Relaxed structures from a DFT study of 3-hexyne adsorbed on hydroxylated α-Al2O3(0001), with 15.3 bridging OH per nm²

They can include metastable forms and reference structures, such as a clean host or a free molecule. Learned potentials proposed many of the starting structures, and made any amorphous part.

The free adsorbate (C6H10), relaxed in r2SCAN+rVV10:
16
C6H10
C 2.651 -0.187 0.791
C 1.984 0.816 -0.155
C 0.604 0.474 -0.457
C -0.535 0.163 -0.697
C -1.918 -0.206 -0.952
C -2.719 -0.433 0.334
H 2.114 -0.236 1.738
H 3.683 0.105 0.993
H 2.653 -1.185 0.354
H 2.554 0.875 -1.088
H 2.021 1.817 0.285
H -2.396 0.578 -1.549
H -1.944 -1.112 -1.566
H -2.274 -1.232 0.927
H -3.748 -0.707 0.1
H -2.731 0.471 0.943

A slab (Al49C6H31O84), relaxed in r2SCAN+rVV10 with the first 35 atoms held:
170
Lattice="12.5758 0 0 -6.2879 10.891 0 0 0 31" pbc="T T F"
Al 0.001 0 5
Al 8.085 1.556 5
Al 3.594 3.112 5
Al -0.897 4.668 5
Al 7.187 6.224 5
Al 2.696 7.78 5
Al -1.796 9.335 5
O 11.002 0.59 5.137
O 1.299 1.069 5.137
O 3.871 1.453 5.137
O 6.511 2.146 5.137
O 9.383 2.625 5.137
O -0.621 3.009 5.137
O 2.019 3.702 5.137
O 4.892 4.181 5.137
O 7.464 4.565 5.137
O -2.472 5.258 5.137
O 0.401 5.737 5.137
O 2.972 6.121 5.137
O 5.612 6.814 5.137
O -4.091 7.293 5.137
O -1.519 7.677 5.137
O 1.121 8.369 5.137
O 3.994 8.848 5.137
O 6.565 9.233 5.137
O -3.37 9.925 5.137
O -0.498 10.404 5.137
O 2.074 10.789 5.137
Al 5.391 1.038 6.002
Al 0.899 2.594 6.002
Al 8.984 4.149 6.002
Al 4.492 5.705 6.002
Al 0.001 7.261 6.002
Al -4.49 8.817 6.002
Al 3.594 10.373 6.002
Al 2.695 0.519 6.281
Al 10.78 2.075 6.28
Al 6.288 3.631 6.281
Al 1.798 5.187 6.281
Al -2.694 6.743 6.28
Al 5.391 8.299 6.281
Al 0.899 9.854 6.281
O 4.274 0.065 7.281
O 6.789 0.559 7.278
O 9.597 0.933 7.279
O -0.217 1.622 7.28
O 2.297 2.115 7.278
O 5.106 2.489 7.279
O 7.868 3.177 7.281
O 10.382 3.671 7.278
O 0.615 4.045 7.278
O 3.377 4.733 7.281
O 5.891 5.227 7.279
O 8.699 5.601 7.279
O -1.114 6.289 7.28
O 1.399 6.783 7.279
O 4.208 7.156 7.279
O 6.97 7.845 7.281
O -3.092 8.338 7.278
O -0.283 8.712 7.278
O 2.479 9.4 7.281
O 4.992 9.894 7.278
O -4.775 10.267 7.279
Al -0.896 4.666 8.148
Al -1.796 9.334 8.149
Al 0.001 -0.001 8.152
Al 8.085 1.554 8.151
Al 3.594 3.11 8.153
Al 7.187 6.222 8.151
Al 2.697 7.778 8.152
Al 5.385 1.039 8.612
Al 0.897 2.593 8.61
Al 8.979 4.15 8.61
Al 4.49 5.705 8.613
Al -0.001 7.262 8.61
Al -4.495 8.819 8.612
Al 3.591 10.373 8.611
O 8.361 0.121 9.464
O 11.185 0.477 9.467
O 1.11 0.962 9.463
O 3.866 1.677 9.463
O 6.694 2.033 9.47
O 9.197 2.52 9.465
O -0.622 3.234 9.462
O 2.201 3.591 9.467
O 4.705 4.075 9.468
O 7.462 4.789 9.465
O -2.289 5.146 9.466
O 0.214 5.633 9.464
O 2.97 6.344 9.464
O 5.796 6.701 9.469
O 8.298 7.189 9.466
O -1.519 7.9 9.462
O 1.304 8.257 9.47
O 3.807 8.743 9.467
O 6.563 9.455 9.466
O -3.19 9.81 9.472
O -0.682 10.299 9.462
Al 2.691 0.517 10.398
Al 10.78 2.073 10.382
Al 6.289 3.629 10.39
Al 1.798 5.184 10.385
Al -2.695 6.742 10.379
Al 5.391 8.297 10.39
Al 0.901 9.853 10.386
Al 12.556 0.017 10.723
Al 8.064 1.577 10.722
Al 3.571 3.125 10.725
Al -0.922 4.688 10.717
Al 7.164 6.245 10.723
Al 2.673 7.799 10.723
Al -1.816 9.357 10.717
O 6.945 0.443 11.616
H 4.814 0.621 11.624
O 9.607 1.101 11.568
O -0.418 1.55 11.618
O 2.437 2.004 11.598
H 0.343 2.157 11.606
O 5.114 2.652 11.568
O 7.663 3.098 11.629
O -2.048 3.558 11.605
O 0.616 4.218 11.573
O 3.174 4.653 11.626
O 6.039 5.111 11.61
H 3.928 5.266 11.645
O 8.707 5.771 11.568
O -1.317 6.211 11.627
O 1.549 6.665 11.613
H -0.559 6.82 11.643
O 4.214 7.322 11.57
O 6.763 7.765 11.63
O -2.926 8.218 11.623
O -0.277 8.883 11.572
O 2.274 9.321 11.629
O 5.14 9.78 11.613
H 3.03 9.932 11.649
O -4.774 10.446 11.59
O -2.214 10.882 11.608
H 8.416 3.713 11.65
H 7.508 8.388 11.666
H 7.356 0.148 12.432
H -1.656 3.276 12.435
H 6.43 4.824 12.439
H 1.951 6.38 12.438
H -2.476 7.875 12.4
H 5.54 9.503 12.441
H 9.77 1.362 12.473
H 2.733 1.724 12.471
H 5.272 2.892 12.48
H 0.759 4.524 12.469
H 8.863 6.045 12.471
H 4.383 7.584 12.474
H -0.117 9.17 12.471
H -4.646 10.764 12.489
H -2.825 9.595 13.72
H 0.333 2.377 13.793
H 2.33 3.913 13.849
H 5.329 0.326 13.909
C 2.665 0.378 14.647
C 1.888 1.303 14.658
C 0.971 2.432 14.682
C 1.695 3.782 14.728
C -2.69 10.153 14.651
H 0.967 4.598 14.763
H -0.57 9.726 14.792
C -1.229 10.598 14.766
H 0.309 2.333 15.549
H -2.944 9.481 15.477
H 2.321 3.857 15.618
H 5.225 0.281 15.678

A slab (Al49C6H31O84), relaxed in r2SCAN+rVV10 with the first 35 atoms held:
170
Lattice="12.5758 0 0 -6.2879 10.891 0 0 0 31" pbc="T T F"
Al 0.001 0 5
Al 8.085 1.556 5
Al 3.594 3.112 5
Al -0.897 4.668 5
Al 7.187 6.224 5
Al 2.696 7.78 5
Al -1.796 9.335 5
O 11.002 0.59 5.137
O 1.299 1.069 5.137
O 3.871 1.453 5.137
O 6.511 2.146 5.137
O 9.383 2.625 5.137
O -0.621 3.009 5.137
O 2.019 3.702 5.137
O 4.892 4.181 5.137
O 7.464 4.565 5.137
O -2.472 5.258 5.137
O 0.401 5.737 5.137
O 2.972 6.121 5.137
O 5.612 6.814 5.137
O -4.091 7.293 5.137
O -1.519 7.677 5.137
O 1.121 8.369 5.137
O 3.994 8.848 5.137
O 6.565 9.233 5.137
O -3.37 9.925 5.137
O -0.498 10.404 5.137
O 2.074 10.789 5.137
Al 5.391 1.038 6.002
Al 0.899 2.594 6.002
Al 8.984 4.149 6.002
Al 4.492 5.705 6.002
Al 0.001 7.261 6.002
Al -4.49 8.817 6.002
Al 3.594 10.373 6.002
Al 2.696 0.519 6.281
Al 10.78 2.075 6.28
Al 6.289 3.631 6.281
Al 1.797 5.187 6.281
Al -2.695 6.742 6.281
Al 5.391 8.298 6.281
Al 0.899 9.854 6.28
O 4.275 0.066 7.281
O 6.789 0.559 7.277
O 9.598 0.933 7.278
O -0.216 1.621 7.281
O 2.297 2.115 7.278
O 5.106 2.489 7.279
O 7.868 3.177 7.281
O 10.382 3.671 7.278
O 0.614 4.045 7.278
O 3.376 4.733 7.28
O 5.89 5.227 7.278
O 8.699 5.6 7.28
O -1.115 6.289 7.281
O 1.399 6.783 7.278
O 4.208 7.157 7.279
O 6.97 7.844 7.282
O -3.092 8.338 7.279
O -0.284 8.712 7.279
O 2.479 9.4 7.28
O 4.993 9.894 7.279
O -4.774 10.268 7.279
Al 8.086 1.554 8.148
Al 2.697 7.778 8.149
Al 3.594 3.111 8.151
Al -0.898 4.666 8.15
Al 7.187 6.221 8.154
Al -1.796 9.334 8.151
Al -6.285 10.889 8.152
Al 5.387 1.039 8.611
Al 0.896 2.594 8.611
Al 8.978 4.151 8.613
Al 4.49 5.705 8.611
Al -0.004 7.262 8.611
Al -4.494 8.816 8.613
Al 3.592 10.373 8.61
O 8.362 0.12 9.46
O 11.187 0.477 9.469
O 1.112 0.964 9.467
O 3.867 1.675 9.464
O 6.693 2.032 9.47
O 9.2 2.518 9.463
O -0.622 3.233 9.463
O 2.201 3.589 9.466
O 4.704 4.074 9.463
O 7.459 4.787 9.465
O -2.289 5.145 9.469
O 0.213 5.632 9.465
O 2.97 6.346 9.462
O 5.794 6.7 9.471
O 8.298 7.186 9.469
O -1.521 7.901 9.466
O 1.303 8.259 9.467
O 3.807 8.745 9.466
O 6.564 9.455 9.466
O -3.187 9.813 9.469
O -0.685 10.3 9.464
Al 2.694 0.518 10.388
Al 10.783 2.074 10.385
Al 6.284 3.626 10.398
Al 1.796 5.185 10.381
Al -2.694 6.742 10.39
Al 5.391 8.294 10.387
Al 0.898 9.854 10.382
Al 12.554 0.018 10.723
Al 8.068 1.577 10.715
Al 3.573 3.129 10.72
Al -0.92 4.689 10.722
Al 7.164 6.235 10.728
Al 2.671 7.801 10.718
Al -1.819 9.357 10.723
O 6.945 0.443 11.606
H 4.817 0.616 11.636
O 9.607 1.097 11.566
O -0.422 1.54 11.629
O 2.445 2.002 11.612
O 5.106 2.664 11.583
O 7.67 3.097 11.618
O -2.042 3.554 11.611
H 8.414 3.722 11.643
O 0.623 4.213 11.567
O 3.174 4.662 11.615
O 6.033 5.11 11.606
H 3.933 5.27 11.608
O 8.709 5.765 11.567
O -1.32 6.21 11.629
O 1.543 6.67 11.605
H -0.566 6.824 11.65
O 4.208 7.327 11.573
O 6.765 7.761 11.63
O -2.943 8.225 11.612
O -0.278 8.885 11.572
O 2.272 9.322 11.629
O 5.144 9.775 11.615
H 3.026 9.936 11.646
O -4.768 10.435 11.57
O -2.217 10.882 11.627
H 0.334 2.152 11.65
H 7.52 8.374 11.651
H 7.348 0.13 12.419
H 2.844 1.729 12.441
H -1.642 3.267 12.435
H 1.934 6.391 12.435
H -2.551 7.938 12.439
H 5.549 9.487 12.437
H 9.784 1.354 12.471
H 5.223 2.972 12.489
H 0.785 4.476 12.473
H 6.346 4.812 12.467
H 8.871 5.999 12.48
H 4.355 7.621 12.472
H -0.121 9.159 12.475
H -4.601 10.7 12.474
H 7.392 2.038 13.718
H 3.768 5.347 13.815
H 5.342 0.604 13.915
H 5.839 6.773 13.852
C 6.819 2.021 14.651
C 5.974 3.205 14.661
C 5.253 4.176 14.671
C 4.411 5.363 14.701
C 5.217 6.667 14.743
C 6.022 0.716 14.761
H 4.54 7.524 14.8
H 0.415 10.751 14.77
H 7.537 2.09 15.475
H 3.75 5.306 15.573
H 5.866 6.696 15.619
H 5.438 0.691 15.682

A slab (Al49C6H31O84), relaxed in r2SCAN+rVV10 with the first 35 atoms held:
170
Lattice="12.5758 0 0 -6.2879 10.891 0 0 0 31" pbc="T T F"
Al 0.001 0 5
Al 8.085 1.556 5
Al 3.594 3.112 5
Al -0.897 4.668 5
Al 7.187 6.224 5
Al 2.696 7.78 5
Al -1.796 9.335 5
O 11.002 0.59 5.137
O 1.299 1.069 5.137
O 3.871 1.453 5.137
O 6.511 2.146 5.137
O 9.383 2.625 5.137
O -0.621 3.009 5.137
O 2.019 3.702 5.137
O 4.892 4.181 5.137
O 7.464 4.565 5.137
O -2.472 5.258 5.137
O 0.401 5.737 5.137
O 2.972 6.121 5.137
O 5.612 6.814 5.137
O -4.091 7.293 5.137
O -1.519 7.677 5.137
O 1.121 8.369 5.137
O 3.994 8.848 5.137
O 6.565 9.233 5.137
O -3.37 9.925 5.137
O -0.498 10.404 5.137
O 2.074 10.789 5.137
Al 5.391 1.038 6.002
Al 0.899 2.594 6.002
Al 8.984 4.149 6.002
Al 4.492 5.705 6.002
Al 0.001 7.261 6.002
Al -4.49 8.817 6.002
Al 3.594 10.373 6.002
Al 2.696 0.519 6.281
Al 10.78 2.075 6.281
Al 6.289 3.631 6.28
Al 1.797 5.187 6.281
Al -2.694 6.742 6.281
Al 5.39 8.299 6.28
Al 0.899 9.854 6.281
O 4.275 0.065 7.282
O 6.789 0.559 7.277
O 9.597 0.932 7.278
O -0.217 1.621 7.281
O 2.297 2.115 7.278
O 5.106 2.489 7.278
O 7.868 3.178 7.28
O 10.382 3.672 7.278
O 0.615 4.045 7.28
O 3.377 4.733 7.281
O 5.891 5.227 7.278
O 8.7 5.601 7.278
O -1.114 6.289 7.282
O 1.399 6.782 7.279
O 4.208 7.156 7.279
O 6.97 7.845 7.28
O -3.092 8.339 7.278
O -0.283 8.712 7.279
O 2.479 9.4 7.28
O 4.992 9.894 7.278
O -4.774 10.268 7.278
Al 0.001 -0.001 8.149
Al 7.189 6.222 8.149
Al 8.086 1.555 8.15
Al 3.594 3.11 8.151
Al -0.897 4.666 8.155
Al 2.696 7.778 8.151
Al -1.794 9.333 8.151
Al 5.387 1.038 8.611
Al 0.893 2.595 8.613
Al 8.982 4.148 8.61
Al 4.488 5.706 8.611
Al -0.002 7.26 8.613
Al -4.492 8.819 8.61
Al 3.59 10.374 8.611
O 8.359 0.118 9.464
O 11.183 0.474 9.471
O 1.115 0.963 9.462
O 3.87 1.678 9.465
O 6.692 2.031 9.467
O 9.196 2.516 9.459
O -0.626 3.233 9.464
O 2.202 3.589 9.47
O 4.706 4.077 9.466
O 7.464 4.791 9.464
O -2.292 5.147 9.469
O 0.213 5.631 9.469
O 2.97 6.344 9.465
O 5.796 6.702 9.467
O 8.299 7.191 9.466
O -1.52 7.901 9.464
O 1.305 8.257 9.469
O 3.807 8.744 9.465
O 6.565 9.456 9.462
O -3.186 9.814 9.47
O -0.684 10.3 9.467
Al 2.697 0.519 10.386
Al 10.775 2.072 10.398
Al 6.29 3.628 10.383
Al 1.796 5.185 10.391
Al -2.692 6.741 10.385
Al 5.389 8.298 10.378
Al 0.899 9.852 10.389
Al 12.556 0.021 10.717
Al 8.067 1.57 10.719
Al 3.573 3.133 10.723
Al -0.924 4.682 10.729
Al 7.163 6.244 10.718
Al 2.673 7.8 10.723
Al -1.818 9.358 10.722
O 6.942 0.445 11.618
O 9.6 1.107 11.584
O -0.418 1.546 11.609
O 2.45 2 11.613
H 0.323 2.176 11.624
O 5.115 2.66 11.574
O 7.67 3.104 11.606
O 10.516 3.559 11.595
H 8.434 3.707 11.603
O 0.621 4.209 11.571
O 3.172 4.654 11.63
O 6.042 5.111 11.612
O 8.7 5.783 11.585
O -1.321 6.209 11.629
O 1.548 6.667 11.61
H -0.564 6.819 11.648
O 4.216 7.326 11.567
O 6.767 7.768 11.627
O -2.937 8.223 11.616
H 7.522 8.381 11.641
O -0.277 8.881 11.569
O 2.273 9.321 11.629
O 5.157 9.773 11.621
O -4.768 10.438 11.571
O -2.219 10.878 11.629
H 4.823 0.601 11.656
H 3.923 5.271 11.651
H 3.02 9.943 11.662
H 7.356 0.153 12.434
H 2.853 1.71 12.436
H 6.449 4.821 12.431
H 1.937 6.382 12.441
H -2.514 7.937 12.43
H 5.603 9.431 12.4
H 9.727 1.411 12.489
H 5.263 2.948 12.475
H -1.775 3.289 12.475
H 0.773 4.461 12.481
H 8.834 6.147 12.461
H 4.374 7.597 12.471
H -0.109 9.145 12.473
H -4.601 10.716 12.472
H 11.607 0.259 13.72
H 8.768 4.254 13.708
H 0.742 2.035 13.939
H 7.117 2.423 14.02
C 10.643 1.843 14.642
C 9.789 2.698 14.638
C 11.677 0.82 14.656
C 8.737 3.703 14.653
H 1.248 0.589 14.831
C 0.513 1.397 14.793
C 7.343 3.098 14.845
H 6.588 3.889 14.866
H 8.947 4.425 15.45
H 11.475 0.123 15.476
H 0.612 1.985 15.706
H 7.282 2.547 15.785

A slab (Al49C6H31O84), relaxed in r2SCAN+rVV10 with the first 35 atoms held:
170
Lattice="12.5758 0 0 -6.2879 10.891 0 0 0 31" pbc="T T F"
Al 0.001 0 5
Al 8.085 1.556 5
Al 3.594 3.112 5
Al -0.897 4.668 5
Al 7.187 6.224 5
Al 2.696 7.78 5
Al -1.796 9.335 5
O 11.002 0.59 5.137
O 1.299 1.069 5.137
O 3.871 1.453 5.137
O 6.511 2.146 5.137
O 9.383 2.625 5.137
O -0.621 3.009 5.137
O 2.019 3.702 5.137
O 4.892 4.181 5.137
O 7.464 4.565 5.137
O -2.472 5.258 5.137
O 0.401 5.737 5.137
O 2.972 6.121 5.137
O 5.612 6.814 5.137
O -4.091 7.293 5.137
O -1.519 7.677 5.137
O 1.121 8.369 5.137
O 3.994 8.848 5.137
O 6.565 9.233 5.137
O -3.37 9.925 5.137
O -0.498 10.404 5.137
O 2.074 10.789 5.137
Al 5.391 1.038 6.002
Al 0.899 2.594 6.002
Al 8.984 4.149 6.002
Al 4.492 5.705 6.002
Al 0.001 7.261 6.002
Al -4.49 8.817 6.002
Al 3.594 10.373 6.002
Al 2.696 0.519 6.281
Al 10.78 2.075 6.28
Al 6.288 3.631 6.281
Al 1.798 5.187 6.281
Al -2.694 6.743 6.28
Al 5.391 8.299 6.281
Al 0.899 9.854 6.28
O 4.275 0.066 7.281
O 6.789 0.559 7.278
O 9.597 0.933 7.279
O -0.217 1.621 7.28
O 2.297 2.115 7.279
O 5.106 2.489 7.281
O 7.868 3.177 7.281
O 10.382 3.671 7.277
O 0.616 4.045 7.278
O 3.377 4.732 7.282
O 5.89 5.226 7.279
O 8.699 5.6 7.279
O -1.114 6.289 7.279
O 1.4 6.783 7.278
O 4.208 7.156 7.279
O 6.97 7.844 7.279
O -3.092 8.338 7.277
O -0.282 8.713 7.278
O 2.479 9.401 7.281
O 4.992 9.895 7.277
O -4.775 10.268 7.278
Al 8.085 1.554 8.15
Al -0.896 4.666 8.148
Al -1.795 9.334 8.149
Al -6.287 10.889 8.15
Al 3.594 3.11 8.155
Al 7.187 6.223 8.15
Al 2.698 7.778 8.151
Al 5.384 1.039 8.613
Al 0.897 2.592 8.611
Al 8.979 4.151 8.61
Al 4.489 5.705 8.613
Al 0 7.263 8.609
Al -4.494 8.819 8.611
Al 3.591 10.373 8.611
O 8.361 0.122 9.464
O 11.182 0.477 9.469
O 1.111 0.962 9.462
O 3.866 1.675 9.469
O 6.694 2.034 9.468
O 9.197 2.522 9.465
O -0.622 3.234 9.462
O 2.201 3.588 9.472
O 4.704 4.075 9.469
O 7.461 4.788 9.464
O -2.288 5.146 9.466
O 0.215 5.634 9.464
O 2.971 6.345 9.465
O 5.796 6.701 9.469
O 8.298 7.187 9.463
O -1.518 7.9 9.458
O 1.306 8.258 9.468
O 3.808 8.745 9.468
O 6.56 9.453 9.459
O -3.187 9.812 9.469
O -0.682 10.299 9.465
Al 2.691 0.513 10.4
Al 10.78 2.074 10.383
Al 6.288 3.63 10.389
Al 1.799 5.186 10.387
Al -2.694 6.742 10.377
Al 5.39 8.297 10.389
Al 0.902 9.854 10.386
Al 12.556 0.016 10.718
Al 8.061 1.577 10.719
Al 3.569 3.126 10.731
Al -0.921 4.69 10.716
Al 7.166 6.245 10.722
Al 2.674 7.801 10.723
Al -1.814 9.355 10.716
O 6.939 0.443 11.61
O 9.602 1.106 11.576
O -0.418 1.547 11.612
O 2.439 1.998 11.613
H 0.341 2.155 11.627
O 5.114 2.655 11.569
O 7.663 3.098 11.629
O -2.04 3.556 11.614
H 8.413 3.716 11.649
O 0.617 4.222 11.573
O 3.17 4.653 11.63
O 6.041 5.114 11.611
O 8.709 5.768 11.566
O -1.319 6.211 11.627
O 1.553 6.667 11.614
H -0.566 6.825 11.643
O 4.215 7.326 11.572
O 6.769 7.769 11.625
O -2.935 8.218 11.601
H 7.513 8.396 11.635
O -0.274 8.876 11.566
O 2.273 9.322 11.629
O 5.148 9.78 11.62
O -4.772 10.437 11.567
O -2.214 10.872 11.63
H 4.823 0.601 11.652
H 3.926 5.264 11.651
H 3.027 9.936 11.658
H 7.341 0.157 12.434
H -1.617 3.271 12.428
H 6.431 4.828 12.44
H 1.964 6.379 12.433
H -2.528 7.897 12.409
H 5.563 9.5 12.441
H 9.732 1.421 12.471
H 2.783 1.699 12.46
H 5.279 2.9 12.479
H 0.754 4.538 12.466
H 8.877 6.028 12.472
H 4.38 7.598 12.474
H -0.099 9.132 12.471
H -4.67 10.675 12.495
H 0.955 2.839 13.825
H -2.691 9.673 13.751
H 11.811 1.033 13.942
H -4.43 7.836 13.912
H -2.881 7.344 14.641
C 0.366 2.687 14.73
H -0.486 3.373 14.714
C -3.73 8.03 14.726
C -3.246 9.485 14.677
C -4.347 10.434 14.736
C 0.993 0.291 14.766
C -0.114 1.234 14.799
H -2.556 9.678 15.504
H 0.987 2.934 15.592
H 11.873 1.072 15.707
H -4.237 7.822 15.669

The free adsorbate (C6H10), relaxed in r2SCAN+rVV10:
16
C6H10
C 2.222 -1.566 0.044
C 0.766 -2.034 -0.042
C -0.181 -0.931 -0.041
C -0.949 -0.002 -0.039
C -1.853 1.136 -0.036
C -1.118 2.478 0.035
H 2.47 -0.926 -0.802
H 2.899 -2.422 0.04
H 2.39 -0.997 0.957
H 0.545 -2.701 0.798
H 0.625 -2.631 -0.948
H -2.476 1.106 -0.936
H -2.541 1.049 0.811
H -0.517 2.54 0.942
H -1.83 3.304 0.035
H -0.451 2.597 -0.819
